Relaxed crystal structures

Y2TaO5 (Immm), relaxed in r2SCAN:
{"group": "Immm", "cell": {"a": 3.847, "b": 5.413, "c": 10.388}, "sites": [["Y", "4i", 0, 0, 0.3262], ["Ta", "2a", 0, 0, 0], ["O", "2b", 0, 0.5, 0.5], ["O", "8l", 0, 0.2467, 0.1468]]}

Y2TaO5 (C2/m), relaxed in r2SCAN:
{"group": "C2/m", "cell": {"a": 11.832, "b": 5.872, "c": 8.33, "beta": 131.38}, "sites": [["Y", "4i", 0.1272, 0, 0.9548], ["Y", "4i", 0.6734, 0, 0.2515], ["Ta", "4h", 0, 0.2767, 0.5], ["O", "4g", 0, 0.2491, 0], ["O", "8j", 0.3062, 0.2611, 0.2049], ["O", "4i", 0.9238, 0, 0.5803], ["O", "4i", 0.4095, 0, 0.5792]]}

Y2TaO5 (P-1), relaxed in r2SCAN:
{"group": "P-1", "cell": {"a": 5.299, "b": 5.474, "c": 8.297, "alpha": 108.73, "beta": 93.6, "gamma": 90.8}, "sites": [["Ta", "2i", 0.7576, 0.8109, 0.0085], ["Y", "2i", 0.739, 0.105, 0.6721], ["Y", "2i", 0.3035, 0.5829, 0.6778], ["O", "2i", 0.0137, 0.8492, 0.8534], ["O", "2i", 0.508, 0.9827, 0.8519], ["O", "2i", 0.6195, 0.5037, 0.848], ["O", "2i", 0.1133, 0.3142, 0.8196], ["O", "2i", 0.5076, 0.7519, 0.5015]]}

Y2TaO5 (P42/m), relaxed in r2SCAN:
{"group": "P4_2/m", "cell": {"a": 8.586, "c": 5.928}, "sites": [["Ta", "4i", 0, 0.5, 0.2783], ["Y", "4j", 0.113, 0.1624, 0], ["Y", "4j", 0.6776, 0.3897, 0], ["O", "8k", 0.3084, 0.1238, 0.2565], ["O", "4j", 0.1438, 0.4182, 0], ["O", "4j", 0.396, 0.8499, 0], ["O", "2e", 0, 0, 0.25], ["O", "2f", 0.5, 0.5, 0.25]]}

Y2TaO5 (Pnma), relaxed in r2SCAN:
{"group": "Pnma", "cell": {"a": 7.272, "b": 3.885, "c": 14.786}, "sites": [["Y", "4c", 0.0501, 0.25, 0.1016], ["Y", "4c", 0.1443, 0.25, 0.7172], ["Ta", "4c", 0.0997, 0.25, 0.4406], ["O", "4c", 0.2666, 0.25, 0.3289], ["O", "4c", 0.3363, 0.25, 0.5073], ["O", "4c", 0.3558, 0.25, 0.139], ["O", "4c", 0.4344, 0.25, 0.6814], ["O", "4c", 0.4496, 0.25, 0.9234]]}

Y2TaO5 (Pnma), relaxed in r2SCAN:
{"group": "Pnma", "cell": {"a": 10.471, "b": 3.734, "c": 11.108}, "sites": [["Y", "4c", 0.1198, 0.25, 0.2352], ["Y", "4c", 0.1159, 0.25, 0.5855], ["Ta", "4c", 0.154, 0.25, 0.9026], ["O", "4c", 0.5086, 0.25, 0.0938], ["O", "4c", 0.2375, 0.25, 0.0601], ["O", "4c", 0.257, 0.25, 0.751], ["O", "4c", 0.5136, 0.25, 0.7141], ["O", "4c", 0.2859, 0.25, 0.3978]]}

Y2TaO5 (C2/m), relaxed in r2SCAN:
{"group": "C2/m", "cell": {"a": 12.093, "b": 5.897, "c": 12.196, "beta": 89.72}, "sites": [["Ta", "4g", 0, 0.2205, 0], ["Ta", "4h", 0, 0.2764, 0.5], ["Y", "4i", 0.121, 0, 0.2843], ["Y", "4i", 0.7768, 0, 0.404], ["Y", "4i", 0.3984, 0, 0.2155], ["Y", "4i", 0.708, 0, 0.1278], ["O", "8j", 0.0469, 0.2593, 0.1553], ["O", "8j", 0.1514, 0.2311, 0.448], ["O", "8j", 0.263, 0.2496, 0.2499], ["O", "4i", 0.6124, 0, 0.9685], ["O", "4i", 0.128, 0, 0.9634], ["O", "4i", 0.9625, 0, 0.3871], ["O", "4i", 0.4621, 0, 0.3783]]}

Y2TaO5 (C2/m), relaxed in r2SCAN:
{"group": "C2/m", "cell": {"a": 12.358, "b": 5.915, "c": 11.915, "beta": 92.32}, "sites": [["Y", "2b", 0, 0.5, 0], ["Y", "2c", 0, 0, 0.5], ["Y", "4i", 0.6143, 0, 0.311], ["Y", "4i", 0.1642, 0, 0.1175], ["Y", "4i", 0.2758, 0, 0.4191], ["Ta", "8j", 0.8893, 0.2209, 0.2009], ["O", "8j", 0.0396, 0.2643, 0.145], ["O", "8j", 0.7428, 0.2597, 0.2523], ["O", "8j", 0.139, 0.2522, 0.4565], ["O", "4i", 0.3458, 0, 0.089], ["O", "4i", 0.4313, 0, 0.3113], ["O", "4i", 0.8547, 0, 0.0697], ["O", "4i", 0.9443, 0, 0.3204]]}

Y2TaO5 (Cm), relaxed in r2SCAN:
{"group": "Cm", "cell": {"a": 11.667, "b": 5.817, "c": 6.505, "beta": 84}, "sites": [["Y", "2a", 0.15, 0, 0.955], ["Y", "2a", 0.8453, 0, 0.0325], ["Y", "2a", 0.548, 0, 0.2306], ["Y", "2a", 0.4551, 0, 0.7565], ["Ta", "4b", 0.2478, 0.2319, 0.4914], ["O", "4b", -0.0026, 0.2521, -0.0041], ["O", "4b", 0.2007, 0.2512, 0.2016], ["O", "4b", 0.2955, 0.2433, 0.7796], ["O", "2a", 0.3859, 0, 0.4377], ["O", "2a", 0.1247, 0, 0.6144], ["O", "2a", 0.8552, 0, 0.3819], ["O", "2a", 0.6229, 0, 0.5501]]}

Y2HfO5 (Pnma), relaxed in r2SCAN:
{"group": "Pnma", "cell": {"a": 10.605, "b": 3.724, "c": 11.492}, "sites": [["Y", "4c", 0.1281, 0.25, 0.2265], ["Y", "4c", 0.1301, 0.25, 0.5609], ["Hf", "4c", 0.1626, 0.25, 0.8904], ["O", "4c", 0.5001, 0.25, 0.1055], ["O", "4c", 0.2347, 0.25, 0.0543], ["O", "4c", 0.2436, 0.25, 0.7332], ["O", "4c", 0.4848, 0.25, 0.6496], ["O", "4c", 0.2627, 0.25, 0.392]]}

Y2HfO5 (C2/m), relaxed in r2SCAN:
{"group": "C2/m", "cell": {"a": 11.478, "b": 6.113, "c": 8.119, "beta": 128}, "sites": [["Y", "4i", 0.1415, 0, 0.9749], ["Y", "4i", 0.6649, 0, 0.2415], ["Hf", "4h", 0, 0.2532, 0.5], ["O", "4g", 0, 0.2518, 0], ["O", "8j", 0.3025, 0.2687, 0.2021], ["O", "4i", 0.9195, 0, 0.5807], ["O", "4i", 0.4208, 0, 0.5785]]}

Y2TaO5 (P-1), relaxed in r2SCAN:
{"group": "P-1", "cell": {"a": 7.236, "b": 8.196, "c": 11.188, "alpha": 76.08, "beta": 89.42, "gamma": 77.49}, "sites": [["Y", "2i", 0.0606, 0.1821, 0.0479], ["Y", "2i", 0.0898, 0.1596, 0.3759], ["Y", "2i", 0.2409, 0.4994, 0.8047], ["Y", "2i", 0.2527, 0.514, 0.1932], ["Y", "2i", 0.4069, 0.8543, 0.6101], ["Y", "2i", 0.4166, 0.8811, 0.2399], ["Ta", "2i", 0.0691, 0.1868, 0.6988], ["Ta", "2i", 0.1839, 0.4975, 0.5004], ["Ta", "2i", 0.394, 0.7929, 0.9374], ["O", "2i", 0.0535, 0.2963, 0.841], ["O", "2i", 0.056, 0.3458, 0.1904], ["O", "2i", 0.0841, 0.99, 0.2287], ["O", "2i", 0.1125, 0.0483, 0.5772], ["O", "2i", 0.1838, 0.929, 0.992], ["O", "2i", 0.2097, 0.6794, 0.3434], ["O", "2i", 0.216, 0.6659, 0.6068], ["O", "2i", 0.2354, 0.6053, 0.98], ["O", "2i", 0.293, 0.3154, 0.6543], ["O", "2i", 0.3055, 0.3357, 0.3971], ["O", "2i", 0.317, 0.9952, 0.7768], ["O", "2i", 0.3744, 0.1295, 0.0831], ["O", "2i", 0.3824, 0.9781, 0.4045], ["O", "2i", 0.4615, 0.666, 0.8046], ["O", "2i", 0.4819, 0.6923, 0.1184]]}

Y2HfO5 (P-1), relaxed in r2SCAN:
{"group": "P-1", "cell": {"a": 7.577, "b": 8.286, "c": 11.28, "alpha": 75.21, "beta": 89.17, "gamma": 76.63}, "sites": [["Y", "2i", 0.062, 0.18, 0.0497], ["Y", "2i", 0.0806, 0.1265, 0.3795], ["Y", "2i", 0.2548, 0.4944, 0.815], ["Y", "2i", 0.2443, 0.5033, 0.1846], ["Y", "2i", 0.4141, 0.8447, 0.6095], ["Y", "2i", 0.4197, 0.8983, 0.2319], ["Hf", "2i", 0.1122, 0.1394, 0.7416], ["Hf", "2i", 0.2094, 0.4731, 0.5302], ["Hf", "2i", 0.3948, 0.7879, 0.9383], ["O", "2i", 0.0457, 0.3156, 0.8472], ["O", "2i", 0.0559, 0.326, 0.2035], ["O", "2i", 0.1158, 0.9576, 0.2364], ["O", "2i", 0.1234, 0.0293, 0.5866], ["O", "2i", 0.1565, 0.9662, 0.9372], ["O", "2i", 0.0016, 0.6352, 0.4099], ["O", "2i", 0.2177, 0.6622, 0.6117], ["O", "2i", 0.222, 0.6043, 0.9796], ["O", "2i", 0.3233, 0.3043, 0.6863], ["O", "2i", 0.3391, 0.3873, 0.3974], ["O", "2i", 0.3583, 0.9739, 0.7644], ["O", "2i", 0.3649, 0.1372, 0.0697], ["O", "2i", 0.3759, 0.9902, 0.4055], ["O", "2i", 0.4692, 0.651, 0.8103], ["O", "2i", 0.4398, 0.6994, 0.1275]]}
